Relaxed point defects in Na2LiGe3S4Se2 (P-1)

Each is one defect in a periodic cell, named by the atoms that it adds and removes. Nearby atoms may have rearranged, and its site needn't be the most stable one. Unless it was free, the lattice is the bulk crystal's, which may come from another functional.

Li in place of one S atom (Ge18Li7Na12S23Se12, charge +2, atomic moments summing to 0.6 μB), relaxed in r2SCAN:
72
Lattice="-0.7456 -5.6322 -10.2447 -10.448 -7.9751 -0.0573 -10.7398 8.1786 -0.0742" pbc="T T T"
S -16.073 -2.94 -9.495
Ge -18.134 -3.556 -9.356
S -9.064 -3.111 -9.365
S -12.382 -11.336 -9.285
Se -17.229 -7.449 -9.263
Se -10.193 -7.404 -9.334
Ge -11.166 -3.634 -9.256
Ge -4.077 -3.787 -9.165
Se -14.039 0.478 -9.157
Li -14.09 -8.406 -8.874
Li -10.851 -9.729 -8.676
Li -9.547 -0.81 -8.31
Li -16.722 -0.715 -8.325
Ge -11.553 -5.766 -8.187
Ge -18.516 -5.687 -8.244
Ge -4.543 -5.915 -8.105
S -10.111 1.646 -7.872
S -6.627 -6.364 -7.77
S -13.617 -6.334 -7.783
Se -8.538 -10.282 -7.723
Se -12.395 -2.274 -7.724
Se -5.272 -2.361 -7.645
Na -14.99 -3.774 -6.934
Na -11.663 3.664 -6.901
Na -7.915 -3.93 -6.842
S -17.505 -5.17 -6.264
S -10.474 -5.338 -6.227
S -3.442 -5.491 -6.146
S -8.537 -1.319 -5.859
S -15.708 -1.226 -5.897
Ge -11.722 -3.466 -5.72
Ge -18.837 -3.374 -5.749
Ge -4.593 -3.587 -5.632
Na -9.257 1.34 -5.162
Na -5.746 -6.788 -5.099
Na -12.798 -6.609 -5.099
Ge -10.223 -1.897 -4.643
Ge -17.337 -1.842 -4.618
S -10.188 4.067 -4.628
S -13.412 -4.01 -4.474
S -6.282 -4.08 -4.388
Ge -3.043 -2.06 -4.413
S -11.514 -0.07 -4.102
S -4.388 -0.258 -3.958
S -18.658 -0.062 -4.032
Na -14.091 -1.402 -3.5
Na -7.007 -1.524 -3.383
Na -21.043 -1.56 -3.212
S -11.674 -7.237 -2.555
Se -16.587 -3.051 -2.644
Se -9.588 -3.133 -2.633
S -15.446 0.996 -2.559
S -8.347 0.939 -2.507
Se -13.295 4.869 -2.481
Li -12.362 -4.587 -2.22
Ge -10.421 0.416 -2.156
Ge -17.489 0.429 -2.128
Ge -3.283 0.23 -2.004
Li -5.301 -4.715 -1.932
Li -8.745 3.273 -1.583
Ge -17.796 -1.726 -1.054
Ge -10.79 -1.735 -1.117
Se -11.661 2.152 -1.069
Se -7.976 -5.953 -1.04
S -12.868 -2.376 -0.96
Se -4.458 2.099 -1.029
Ge -3.771 -1.887 -0.905
S -5.863 -2.41 -0.841
S -9.398 5.574 -0.792
Na -14.11 0.262 -0.13
Na -10.657 8.088 -0.075
Na -7.022 0.119 -0.046

Ge in place of one Na atom (Ge19Li6Na11S24Se12, charge +1), relaxed in r2SCAN:
72
Lattice="-0.7456 -5.6322 -10.2447 -10.448 -7.9751 -0.0573 -10.7398 8.1786 -0.0742" pbc="T T T"
Na -14.901 -5.52 -10.311
S -9.048 -3.06 -9.466
Ge -18.299 -3.597 -9.352
S -16.244 -2.949 -9.429
S -12.295 -11.143 -9.302
Se -10.247 -7.569 -9.264
Se -17.42 -7.531 -9.283
Ge -11.127 -3.645 -9.322
Se -13.921 0.536 -9.296
Ge -3.984 -3.713 -9.23
Li -13.018 -8.741 -8.457
Li -16.527 -0.654 -8.391
Ge -11.499 -5.784 -8.256
Ge -18.655 -5.736 -8.275
Li -9.608 -0.854 -8.311
Ge -4.409 -5.858 -8.197
S -13.569 -6.316 -7.867
S -6.474 -6.375 -7.818
Se -12.362 -2.293 -7.768
S -10.29 1.765 -7.828
Se -8.887 -10.477 -7.688
Se -5.229 -2.34 -7.717
Na -14.981 -3.867 -6.958
Na -7.873 -3.898 -6.935
Ge -0.826 -3.834 -6.935
S -17.543 -5.267 -6.33
S -10.398 -5.308 -6.304
S -3.295 -5.344 -6.248
S -11.924 -9.463 -5.967
S -15.649 -1.285 -5.908
S -8.57 -1.311 -5.895
Ge -18.818 -3.455 -5.752
Ge -11.697 -3.494 -5.764
Ge -4.636 -3.557 -5.694
Na -12.609 -6.712 -5.219
Na -9.347 1.305 -5.173
Na -16.32 1.362 -5.199
Ge -17.327 -1.866 -4.675
Ge -3.143 -2.027 -4.572
Ge -10.229 -1.929 -4.645
S -6.308 -4.165 -4.475
S -13.383 -4.094 -4.536
S -10.061 3.947 -4.473
S -4.345 -0.157 -4.06
S -11.548 -0.144 -4.071
S -18.6 -0.042 -4.131
Na -6.976 -1.545 -3.452
Na -21.079 -1.432 -3.465
Na -14.082 -1.539 -3.418
Se -16.681 -3.097 -2.674
Se -9.555 -3.15 -2.651
Se -13.175 4.987 -2.655
S -11.625 -7.122 -2.545
S -15.439 0.943 -2.512
S -8.372 0.88 -2.522
Li -12.331 -4.575 -2.284
Ge -17.51 0.402 -2.163
Ge -10.435 0.333 -2.129
Ge -3.237 0.309 -2.096
Li -5.32 -4.714 -1.992
Li -8.97 3.342 -1.924
Se -8.037 -5.986 -1.098
Ge -10.78 -1.821 -1.066
Ge -17.915 -1.747 -1.109
Se -11.673 2.121 -1.111
Se -4.4 2.153 -1.081
Ge -3.691 -1.832 -1.042
S -12.839 -2.477 -0.884
S -5.769 -2.398 -0.935
S -9.538 5.635 -0.904
Na -7.058 0.068 -0.058
Na -10.701 8.137 -0.094

Ge in place of one Na atom (Ge19Li6Na11S24Se12, charge +3), relaxed in r2SCAN:
72
Lattice="-0.7456 -5.6322 -10.2447 -10.448 -7.9751 -0.0573 -10.7398 8.1786 -0.0742" pbc="T T T"
Na -7.681 -5.704 -10.257
S -9.011 -3.177 -9.667
S -12.496 -11.013 -9.462
Se -10.179 -7.507 -9.351
Ge -11.118 -3.666 -9.378
Ge -4.109 -3.701 -9.262
Ge -18.308 -3.645 -9.278
S -16.223 -3.151 -9.288
Se -13.91 0.562 -9.291
Se -17.37 -7.606 -9.243
Li -9.645 -0.85 -8.647
Li -16.66 -0.729 -8.474
Ge -11.48 -5.795 -8.282
Ge -4.454 -5.863 -8.196
Ge -18.607 -5.841 -8.237
Li -12.945 -8.89 -8.125
S -13.518 -6.366 -7.854
S -6.51 -6.463 -7.838
Se -12.19 -2.198 -7.811
Se -8.898 -10.559 -7.673
Se -5.312 -2.338 -7.7
S -10.176 1.485 -7.434
Na -7.759 -4.031 -7.116
Na -1.022 -4.023 -6.913
Na -14.829 -3.879 -6.869
S -10.285 -5.273 -6.389
S -17.68 -5.437 -6.156
S -3.412 -5.411 -6.21
S -15.835 -1.4 -5.875
S -11.839 -9.448 -5.799
Ge -18.926 -3.495 -5.75
Ge -11.529 -3.445 -5.846
Ge -4.659 -3.552 -5.708
S -8.388 -0.862 -5.749
Na -5.724 -6.836 -5.162
Na -12.531 -6.705 -5.182
Ge -9.275 1.307 -5.18
Ge -10.068 -1.868 -4.666
Ge -3.146 -2.015 -4.582
Ge -17.465 -1.918 -4.571
S -10.161 3.476 -4.611
S -6.414 -4.093 -4.545
S -13.161 -3.964 -4.544
S -11.315 0.076 -4.262
S -4.393 -0.157 -4.077
S -18.71 -0.089 -4.029
Na -14.168 -1.484 -3.551
Na -6.783 -1.54 -3.378
Na -10.497 -9.511 -3.226
S -8.374 1.129 -2.928
Se -9.355 -2.983 -2.67
Se -13.238 4.954 -2.661
Se -16.802 -3.165 -2.607
S -15.478 1.003 -2.566
S -11.746 -7.078 -2.506
Li -5.312 -4.653 -2.216
Ge -10.39 0.479 -2.181
Ge -3.353 0.297 -2.09
Ge -17.515 0.432 -2.136
Li -12.336 -4.631 -1.949
Li -8.904 3.46 -1.719
Se -11.628 2.244 -1.176
S -12.772 -2.21 -1.132
Ge -10.687 -1.718 -1.141
Se -4.636 2.05 -1.067
Se -8.078 -6.035 -0.994
Ge -3.699 -1.864 -1.021
Ge -17.878 -1.697 -1.041
S -5.76 -2.527 -0.883
S -9.537 5.788 -0.696
Na -10.574 -7.837 -0.087
Na -14.125 0.135 -0.087

Ge in place of one Na atom (Ge19Li6Na11S24Se12, charge -1), relaxed in r2SCAN:
72
Lattice="-0.7456 -5.6322 -10.2447 -10.448 -7.9751 -0.0573 -10.7398 8.1786 -0.0742" pbc="T T T"
Na -7.818 -5.603 -10.283
Na -14.937 -5.406 -10.19
Ge -11.293 2.201 -10.242
Ge -17.785 -3.024 -9.814
S -12.444 -11.061 -9.542
S -9.046 -3.028 -9.482
Se -17.383 -7.471 -9.301
Ge -4.049 -3.746 -9.308
Ge -11.12 -3.618 -9.281
Se -10.246 -7.565 -9.244
Se -14.15 0.373 -9.24
S -15.657 -2.916 -9.139
Ge -18.415 -5.276 -8.591
Li -13.025 -8.805 -8.371
Li -9.399 -0.653 -8.413
Ge -4.467 -5.884 -8.22
Ge -11.484 -5.777 -8.219
S -10.094 1.972 -8.072
Li -16.453 -0.892 -7.992
S -6.538 -6.378 -7.812
S -13.54 -6.322 -7.807
Se -5.283 -2.358 -7.771
Se -19.208 -2.145 -7.77
Se -12.322 -2.292 -7.684
Na -7.886 -3.883 -6.992
Na -0.665 -3.846 -7.004
Na -14.897 -3.91 -6.741
S -17.463 -5.267 -6.441
S -3.351 -5.381 -6.279
S -10.369 -5.318 -6.266
S -11.981 -9.39 -5.882
Ge -18.658 -3.433 -5.863
S -8.565 -1.293 -5.893
Ge -4.653 -3.571 -5.773
Ge -11.658 -3.509 -5.699
S -15.471 -1.211 -5.677
Na -9.229 1.353 -5.276
Na -12.654 -6.761 -5.154
Na -5.656 -6.802 -5.074
S -6.365 -4.138 -4.561
Ge -3.214 -2.025 -4.608
Ge -17.242 -1.931 -4.635
Ge -10.201 -1.916 -4.615
S -9.899 3.961 -4.527
S -13.286 -4.117 -4.399
S -18.64 -0.189 -4.207
S -4.541 -0.236 -4.074
S -11.503 -0.105 -4.067
Na -7.018 -1.573 -3.456
Na -21.151 -1.475 -3.529
Na -14.032 -1.542 -3.311
Se -2.621 -3.281 -2.602
Se -16.696 -3.165 -2.605
Se -9.541 -3.128 -2.603
S -11.856 -7.263 -2.514
S -8.315 0.876 -2.543
Li -5.302 -4.533 -2.336
S -15.798 1.166 -2.303
Li -8.837 3.356 -2.22
Ge -3.466 0.206 -2.091
Ge -17.848 0.411 -2.148
Ge -10.386 0.378 -2.124
Li -12.253 -4.715 -1.944
Se -8.887 -6.547 -1.188
Ge -17.858 -1.743 -1.081
Se -4.656 2.017 -1.061
Se -11.643 2.138 -1.095
S -5.938 -2.54 -0.954
Ge -3.861 -1.943 -1.008
Ge -10.767 -1.762 -1.046
S -12.847 -2.338 -0.873
S -9.548 5.649 -0.831

Ge in place of one Na atom (Ge19Li6Na11S24Se12, charge -3), loosely relaxed in r2SCAN:
72
Lattice="-0.7456 -5.6322 -10.2447 -10.448 -7.9751 -0.0573 -10.7398 8.1786 -0.0742" pbc="T T T"
Na -11.206 -13.507 -10.272
Na -15.025 -5.496 -10.319
Ge -3.704 -3.379 -9.613
Ge -18.387 -2.736 -9.557
S -16.11 -2.989 -9.523
S -9.105 -3.018 -9.481
Se -13.988 0.546 -9.394
Se -10.259 -7.613 -9.279
Ge -11.166 -3.67 -9.306
Se -17.45 -7.165 -9.208
S -11.906 -11.129 -8.908
Li -16.314 -0.656 -8.557
Li -9.475 -0.452 -8.588
Ge -4.388 -5.596 -8.48
Ge -18.716 -5.099 -8.413
Ge -11.496 -5.832 -8.247
Li -12.898 -8.967 -8.029
S -6.444 -6.296 -7.999
S -13.556 -6.393 -7.871
Se -12.452 -2.357 -7.77
S -10.287 2.024 -7.771
Se -5.068 -2.313 -7.738
Na -15.069 -3.898 -7.063
Se -19.724 -2.258 -7.06
Na -7.735 -3.874 -7.028
Ge -11.424 4.25 -6.817
S -3.327 -5.47 -6.42
S -17.534 -5.25 -6.395
S -10.432 -5.325 -6.277
S -8.633 -1.359 -5.922
S -15.537 -1.339 -5.915
Ge -4.53 -3.65 -5.822
Ge -11.768 -3.525 -5.762
S -11.85 -9.327 -5.69
Ge -18.713 -3.571 -5.422
Na -5.561 -6.862 -5.34
Na -9.245 1.278 -5.198
Na -12.734 -6.758 -5.113
Ge -10.285 -1.953 -4.66
S -6.232 -4.225 -4.587
S -13.485 -4.13 -4.576
Ge -3.143 -2.128 -4.584
Ge -17.151 -1.974 -4.601
S -4.526 -0.387 -4.179
S -18.504 -0.192 -4.246
S -11.57 -0.143 -4.097
S -9.735 3.738 -3.921
Na -7.005 -1.711 -3.467
Na -14.038 -1.51 -3.453
Na -21.037 -1.562 -3.409
Se -9.61 -3.179 -2.684
S -15.323 0.926 -2.678
Se -13.24 4.896 -2.642
Se -16.488 -2.987 -2.474
S -8.395 0.694 -2.455
S -12.036 -7.066 -2.344
Ge -17.442 0.494 -2.339
Li -13.029 -4.742 -2.167
Ge -10.479 0.262 -2.114
Ge -3.688 0.26 -2.13
Li -5.308 -4.866 -2.006
Li -8.608 3.334 -1.757
Se -7.983 -5.91 -1.616
Se -5.202 1.863 -1.53
Ge -10.852 -1.898 -1.073
Ge -3.804 -1.923 -1.086
Ge -17.785 -1.525 -1.072
Se -11.734 2.027 -1.075
S -5.867 -2.606 -0.947
S -12.918 -2.517 -0.913
S -9.411 5.799 -0.801
Na -7.028 -0.034 -0.115

Ge in place of one Na atom (Ge19Li6Na11S24Se12, charge -2, atomic moments summing to 0.6 μB), loosely relaxed in r2SCAN:
72
Lattice="-0.7456 -5.6322 -10.2447 -10.448 -7.9751 -0.0573 -10.7398 8.1786 -0.0742" pbc="T T T"
Na -14.944 -5.55 -10.318
Na -0.791 -5.57 -10.18
Ge -3.759 -3.357 -9.619
S -16.083 -2.996 -9.45
S -9.11 -3.041 -9.513
Ge -18.288 -3.224 -9.379
Se -13.992 0.576 -9.382
Se -10.269 -7.604 -9.313
Ge -11.174 -3.68 -9.332
Se -17.401 -7.385 -9.213
S -11.94 -11.115 -8.975
Li -16.4 -0.565 -8.566
Ge -4.386 -5.571 -8.462
Li -9.547 -0.661 -8.546
Ge -11.504 -5.835 -8.265
Ge -18.629 -5.454 -8.311
Li -12.918 -8.963 -8.032
S -6.441 -6.258 -7.969
S -13.558 -6.406 -7.867
Se -12.425 -2.338 -7.792
S -10.245 1.91 -7.768
Se -5.063 -2.297 -7.702
Se -19.653 -2.223 -7.307
Na -15.017 -3.885 -6.996
Na -7.737 -3.857 -7.025
Ge -0.716 -3.861 -6.816
S -3.291 -5.426 -6.408
S -10.42 -5.322 -6.309
S -17.503 -5.248 -6.304
S -15.595 -1.28 -5.927
S -8.611 -1.339 -5.935
Ge -4.522 -3.632 -5.792
Ge -11.745 -3.518 -5.784
S -11.8 -9.385 -5.735
Ge -18.739 -3.491 -5.515
Na -5.56 -6.811 -5.306
Na -9.276 1.304 -5.154
Na -12.676 -6.755 -5.128
Ge -10.264 -1.949 -4.681
S -13.47 -4.113 -4.602
Ge -3.104 -2.135 -4.573
Ge -17.215 -1.883 -4.619
S -6.226 -4.194 -4.548
S -4.459 -0.373 -4.207
S -18.544 -0.09 -4.155
S -11.574 -0.15 -4.13
S -9.814 3.858 -4.059
Na -6.985 -1.64 -3.462
Na -14.055 -1.495 -3.487
Na -21.088 -1.467 -3.346
Se -9.583 -3.167 -2.703
S -15.349 0.957 -2.612
Se -13.226 4.924 -2.611
Se -16.549 -2.982 -2.545
S -8.425 0.757 -2.478
S -12.007 -7.042 -2.347
Li -13.043 -4.728 -2.196
Ge -3.663 0.288 -2.15
Ge -17.444 0.496 -2.232
Li -5.294 -4.758 -2.058
Ge -10.501 0.265 -2.142
Li -8.688 3.306 -1.849
Se -5.208 1.881 -1.601
Se -7.97 -5.913 -1.328
Ge -10.854 -1.899 -1.106
Ge -3.805 -1.877 -1.074
Ge -17.817 -1.588 -1.057
Se -11.758 2.023 -1.093
S -12.925 -2.507 -0.958
S -5.86 -2.576 -0.918
S -9.442 5.766 -0.794
Na -7.031 0.009 -0.116

Ge in place of one Li atom (Ge19Li5Na12S24Se12, charge +3), relaxed in r2SCAN:
72
Lattice="-0.7456 -5.6322 -10.2447 -10.448 -7.9751 -0.0573 -10.7398 8.1786 -0.0742" pbc="T T T"
Na -15.01 -5.484 -10.318
Na -11.356 2.376 -10.317
S -16.124 -2.987 -9.454
S -12.315 -10.937 -9.432
Ge -3.99 -3.687 -9.403
S -9.134 -3.128 -9.372
Se -13.878 0.585 -9.387
Se -17.334 -7.49 -9.286
Ge -11.207 -3.68 -9.27
Ge -18.205 -3.588 -9.324
Se -10.485 -7.855 -9.052
Li -9.575 -0.737 -8.475
Ge -12.981 -8.872 -8.403
Ge -4.373 -5.827 -8.28
Li -16.708 -0.729 -8.343
Ge -11.494 -5.839 -8.157
Ge -18.592 -5.722 -8.245
S -6.455 -6.254 -7.944
Se -4.923 -2.07 -7.875
S -10.212 1.697 -7.836
Se -8.673 -10.392 -7.707
S -13.566 -6.608 -7.748
Se -12.532 -2.441 -7.721
Na -7.99 -3.901 -6.901
Na -11.433 4.089 -6.933
Na -15.108 -3.802 -6.848
S -3.275 -5.304 -6.353
S -17.525 -5.26 -6.274
S -11.964 -9.343 -6.191
S -10.44 -5.349 -6.211
S -15.669 -1.194 -5.966
Ge -4.551 -3.5 -5.795
Ge -18.779 -3.409 -5.761
S -8.628 -1.323 -5.817
Ge -11.755 -3.514 -5.7
Na -5.586 -6.729 -5.181
Na -12.533 -6.696 -5.053
Na -9.377 1.314 -5.145
S -6.286 -4.042 -4.683
Ge -3.131 -1.922 -4.667
Ge -17.315 -1.808 -4.691
Ge -10.278 -1.95 -4.59
S -10.033 4.018 -4.475
S -13.42 -4.101 -4.439
S -4.351 -0.092 -4.122
S -18.588 0.01 -4.127
S -11.605 -0.189 -3.957
Na -14.185 -1.437 -3.591
Na -6.977 -1.551 -3.475
Na -20.957 -1.404 -3.337
Se -2.345 -3.082 -2.716
Se -16.611 -3.043 -2.706
Se -9.707 -3.254 -2.579
S -15.41 0.976 -2.565
S -8.431 0.854 -2.466
S -11.64 -7.121 -2.413
Li -12.255 -4.638 -2.219
Ge -17.477 0.435 -2.175
Li -8.906 3.435 -2.164
Ge -10.48 0.323 -2.053
Ge -3.287 0.309 -2.122
Li -16.025 3.327 -1.727
Se -4.48 2.178 -1.185
Se -7.962 -5.958 -1.065
Ge -3.696 -1.849 -1.11
Ge -17.827 -1.722 -1.114
S -5.758 -2.449 -0.988
Ge -10.789 -1.862 -0.981
Se -11.785 2.028 -1.02
S -9.429 5.573 -0.87
S -12.869 -2.521 -0.521
Na -6.871 0.219 -0.165

Ge in place of one Li atom (Ge19Li5Na12S24Se12, charge -1), loosely relaxed in r2SCAN:
72
Lattice="-0.7456 -5.6322 -10.2447 -10.448 -7.9751 -0.0573 -10.7398 8.1786 -0.0742" pbc="T T T"
Na -11.541 2.418 -10.293
S -12.409 -11.152 -9.553
S -16.163 -2.962 -9.489
S -8.962 -3.08 -9.42
Se -10.513 -7.729 -9.275
Se -17.336 -7.501 -9.283
Ge -11.037 -3.668 -9.346
Ge -18.222 -3.563 -9.339
Ge -4.068 -3.742 -9.223
Se -14.012 0.56 -9.164
Li -16.725 -0.6 -8.492
Ge -13.097 -8.861 -8.447
Ge -11.54 -5.777 -8.267
Ge -18.59 -5.707 -8.282
Li -9.566 -0.808 -8.312
Ge -4.416 -5.822 -8.056
S -13.654 -6.097 -7.896
Se -12.285 -2.283 -7.823
S -10.204 1.72 -7.836
Se -8.735 -10.396 -7.726
S -6.52 -6.272 -7.734
Se -5.081 -2.258 -7.634
Na -14.97 -3.713 -6.993
Na -0.832 -3.964 -6.91
Na -7.739 -3.866 -6.841
S -11.967 -9.174 -6.416
S -10.422 -5.348 -6.315
S -17.494 -5.207 -6.323
S -3.268 -5.382 -6.156
S -8.501 -1.31 -5.921
S -15.704 -1.19 -5.939
Ge -11.667 -3.492 -5.803
Ge -18.806 -3.4 -5.791
Ge -4.376 -3.43 -5.476
Na -12.731 -6.703 -5.211
Na -9.244 1.326 -5.188
Na -5.625 -6.713 -5.097
Ge -10.17 -1.939 -4.695
Ge -17.338 -1.831 -4.672
S -13.37 -4.04 -4.579
S -10.045 3.984 -4.5
S -6.188 -4.075 -4.413
Ge -2.687 -1.887 -4.439
S -4.426 -0.203 -4.06
S -18.662 -0.058 -4.084
S -11.436 -0.109 -4.135
Na -14.062 -1.413 -3.605
Na -6.885 -1.563 -3.382
Na -21.182 -1.554 -3.285
Se -9.514 -3.173 -2.708
Se -16.638 -3.064 -2.687
S -11.751 -7.225 -2.512
S -15.475 0.939 -2.544
S -8.257 0.881 -2.546
Ge -10.316 0.317 -2.167
Li -12.467 -4.703 -2.13
Ge -3.373 0.116 -2.089
Ge -17.534 0.41 -2.149
Li -8.955 3.362 -2.058
Se -13.484 4.422 -2.08
Li -5.193 -4.623 -1.985
S -12.924 -2.319 -1.202
Ge -10.82 -1.836 -1.205
Se -11.54 2.102 -1.159
Ge -17.866 -1.746 -1.088
Se -8.055 -6.017 -1.043
Se -4.558 1.987 -1.039
Ge -3.792 -2.021 -0.941
S -9.477 5.573 -0.852
S -5.941 -2.373 -0.731
Na -14.111 0.209 -0.159
Na -6.91 0.173 -0.045

Ge in place of one Li atom (Ge19Li5Na12S24Se12, charge -3), loosely relaxed in r2SCAN:
72
Lattice="-0.7456 -5.6322 -10.2447 -10.448 -7.9751 -0.0573 -10.7398 8.1786 -0.0742" pbc="T T T"
Na -11.592 2.418 -10.298
Na -7.695 -5.42 -10.213
Se -10.579 -8.682 -9.672
S -12.551 -11.379 -9.529
S -16.156 -2.979 -9.483
S -8.881 -2.893 -9.42
Se -17.33 -7.426 -9.252
Ge -18.229 -3.536 -9.315
Ge -10.895 -3.799 -9.155
Ge -4.205 -3.808 -9.21
Se -14.114 0.537 -9.153
Ge -12.967 -8.734 -8.58
Li -6.062 -8.764 -8.492
Li -9.693 -0.794 -8.288
Ge -18.616 -5.67 -8.241
S -13.101 -6.184 -8.098
Ge -10.784 -6.074 -8.134
Ge -4.584 -5.872 -8.056
Se -12.301 -2.248 -7.846
S -10.235 1.778 -7.814
Se -8.675 -10.338 -7.678
S -6.674 -6.36 -7.67
Se -5.282 -2.348 -7.654
Na -14.904 -3.745 -7.059
Na -0.882 -3.937 -6.939
Na -7.811 -3.778 -6.806
S -11.919 -9.164 -6.452
S -17.504 -5.183 -6.29
S -3.374 -5.408 -6.187
S -10.306 -5.012 -6.045
S -8.603 -1.157 -5.974
S -15.726 -1.176 -5.93
Ge -11.764 -3.341 -5.789
Ge -18.811 -3.367 -5.747
Ge -4.421 -3.407 -5.554
Na -12.621 -6.647 -5.333
Na -5.693 -6.682 -5.069
Na -9.267 1.402 -5.067
Ge -10.295 -1.763 -4.75
S -13.491 -4.035 -4.641
Ge -17.33 -1.809 -4.626
Ge -2.694 -1.869 -4.537
S -10.087 4.023 -4.529
S -6.195 -4.017 -4.396
S -4.422 -0.17 -4.143
S -18.667 -0.034 -4.044
S -11.466 0.049 -3.993
Na -14.056 -1.365 -3.653
Na -6.931 -1.509 -3.415
Na -21.205 -1.547 -3.318
Se -9.523 -3.14 -2.96
S -11.762 -7.197 -2.596
Se -16.587 -2.988 -2.633
S -15.479 0.998 -2.529
S -8.252 0.833 -2.442
Li -12.625 -4.733 -2.242
Ge -3.373 0.108 -2.162
Ge -17.536 0.467 -2.11
Se -13.434 4.393 -2.059
Li -5.161 -4.594 -2.028
Ge -10.313 0.237 -2.003
Li -8.92 3.197 -1.53
S -12.962 -2.377 -1.331
Ge -10.803 -2.058 -1.264
Ge -17.857 -1.688 -1.056
Se -4.624 1.921 -1.081
Se -8.072 -5.961 -1.014
Ge -3.774 -2.032 -0.991
Se -11.452 2.059 -1.019
S -9.479 5.649 -0.861
S -5.93 -2.352 -0.77
Na -13.868 0.221 -0.191

Ge in place of one Li atom (Ge19Li5Na12S24Se12, charge +2, atomic moments summing to 0.7 μB), relaxed in r2SCAN:
72
Lattice="-0.7456 -5.6322 -10.2447 -10.448 -7.9751 -0.0573 -10.7398 8.1786 -0.0742" pbc="T T T"
Na -14.947 -5.478 -10.307
S -12.337 -11.047 -9.49
S -16.121 -2.979 -9.451
Ge -4.005 -3.719 -9.367
S -9.095 -3.087 -9.397
Se -13.88 0.57 -9.361
Se -17.339 -7.494 -9.285
Ge -11.169 -3.653 -9.283
Ge -18.202 -3.582 -9.321
Se -10.479 -7.777 -9.106
Li -9.598 -0.732 -8.469
Ge -12.99 -8.859 -8.408
Ge -4.386 -5.847 -8.254
Ge -18.587 -5.72 -8.253
Li -16.682 -0.718 -8.329
Ge -11.516 -5.791 -8.18
S -6.468 -6.296 -7.91
S -13.604 -6.4 -7.783
Se -5.03 -2.184 -7.822
S -10.21 1.713 -7.843
Se -8.678 -10.392 -7.701
Se -12.466 -2.372 -7.734
Na -7.946 -3.891 -6.911
Na -15.035 -3.822 -6.882
Na -11.475 4.127 -6.946
S -17.506 -5.256 -6.29
S -3.294 -5.338 -6.317
S -10.433 -5.334 -6.236
S -11.967 -9.346 -6.071
S -15.64 -1.22 -5.931
Ge -4.587 -3.535 -5.767
Ge -18.769 -3.416 -5.763
S -8.598 -1.311 -5.839
Ge -11.729 -3.497 -5.719
Na -5.589 -6.748 -5.162
Na -9.354 1.312 -5.159
Na -12.593 -6.703 -5.109
Ge -17.299 -1.828 -4.678
S -6.308 -4.086 -4.624
Ge -3.153 -1.964 -4.632
Ge -10.252 -1.935 -4.612
S -13.392 -4.088 -4.458
S -10.016 3.994 -4.478
S -4.394 -0.137 -4.091
S -18.581 -0.012 -4.118
S -11.578 -0.164 -3.996
Na -6.985 -1.572 -3.453
Na -14.133 -1.482 -3.487
Na -21.011 -1.419 -3.41
Se -16.624 -3.056 -2.682
Se -2.382 -3.132 -2.669
Se -9.662 -3.206 -2.594
S -11.658 -7.15 -2.486
S -8.402 0.869 -2.482
S -15.408 0.968 -2.547
Li -12.258 -4.638 -2.205
Ge -17.476 0.431 -2.165
Ge -10.455 0.335 -2.079
Ge -3.294 0.291 -2.121
Li -8.925 3.428 -2.131
Li -15.978 3.334 -1.706
Se -4.5 2.132 -1.156
Se -7.96 -5.957 -1.062
Ge -3.693 -1.857 -1.083
Ge -17.843 -1.721 -1.105
S -5.761 -2.451 -0.952
Ge -10.822 -1.835 -1.022
Se -11.735 2.066 -1.048
S -9.456 5.605 -0.885
S -12.905 -2.465 -0.72
Na -6.907 0.196 -0.136
Na -10.648 8.065 -0.076

Ge in place of one Li atom (Ge19Li5Na12S24Se12, charge -2, atomic moments summing to 0.6 μB), loosely relaxed in r2SCAN:
72
Lattice="-0.7456 -5.6322 -10.2447 -10.448 -7.9751 -0.0573 -10.7398 8.1786 -0.0742" pbc="T T T"
Na -7.741 -5.441 -10.218
S -12.552 -11.377 -9.571
Se -10.568 -8.674 -9.606
S -16.109 -2.976 -9.494
S -8.903 -2.887 -9.39
Se -17.303 -7.428 -9.267
Ge -4.199 -3.829 -9.273
Ge -18.19 -3.535 -9.332
Se -14.09 0.5 -9.2
Ge -10.925 -3.771 -9.116
Ge -12.95 -8.723 -8.538
Li -16.792 -0.646 -8.518
Ge -18.58 -5.67 -8.254
Li -9.664 -0.772 -8.273
Ge -10.76 -6.04 -8.099
Ge -4.597 -5.904 -8.128
S -13.077 -6.228 -8.044
Se -12.333 -2.247 -7.795
S -10.205 1.786 -7.842
Se -8.616 -10.327 -7.685
S -6.674 -6.39 -7.717
Se -5.339 -2.399 -7.719
Na -0.835 -3.96 -6.971
Na -14.913 -3.754 -7.018
Na -7.887 -3.786 -6.819
S -11.921 -9.255 -6.273
S -3.397 -5.408 -6.251
S -17.479 -5.2 -6.297
S -10.323 -5.002 -6
S -15.682 -1.184 -5.929
S -8.626 -1.162 -5.921
Ge -18.774 -3.377 -5.753
Ge -4.549 -3.488 -5.667
Ge -11.79 -3.335 -5.741
Na -12.6 -6.649 -5.296
Na -5.68 -6.718 -5.103
Na -9.278 1.404 -5.072
Ge -10.329 -1.751 -4.702
S -13.495 -4.045 -4.574
Ge -2.937 -1.953 -4.613
Ge -17.295 -1.815 -4.633
S -10.065 4.018 -4.557
S -6.25 -4.057 -4.425
S -4.446 -0.195 -4.122
S -18.623 -0.028 -4.064
S -11.507 0.061 -3.951
Na -14.056 -1.388 -3.576
Na -21.166 -1.528 -3.41
Na -7.002 -1.534 -3.412
Se -9.585 -3.128 -2.891
S -11.755 -7.246 -2.619
Se -16.553 -2.977 -2.635
S -15.439 1.019 -2.549
S -8.293 0.842 -2.414
Se -13.334 4.666 -2.363
Li -12.538 -4.686 -2.195
Ge -3.374 0.165 -2.153
Li -5.132 -4.607 -2.066
Ge -17.497 0.477 -2.129
Ge -10.359 0.276 -1.973
Li -8.924 3.21 -1.497
S -12.974 -2.388 -1.187
Ge -10.817 -2.015 -1.178
Ge -17.833 -1.678 -1.072
Se -4.637 1.96 -1.125
Se -8.027 -5.947 -1.031
Ge -3.77 -1.956 -1
Se -11.488 2.101 -0.975
S -9.454 5.66 -0.899
S -5.891 -2.407 -0.812
Na -13.892 0.213 -0.145
Na -10.783 8.063 -0.097
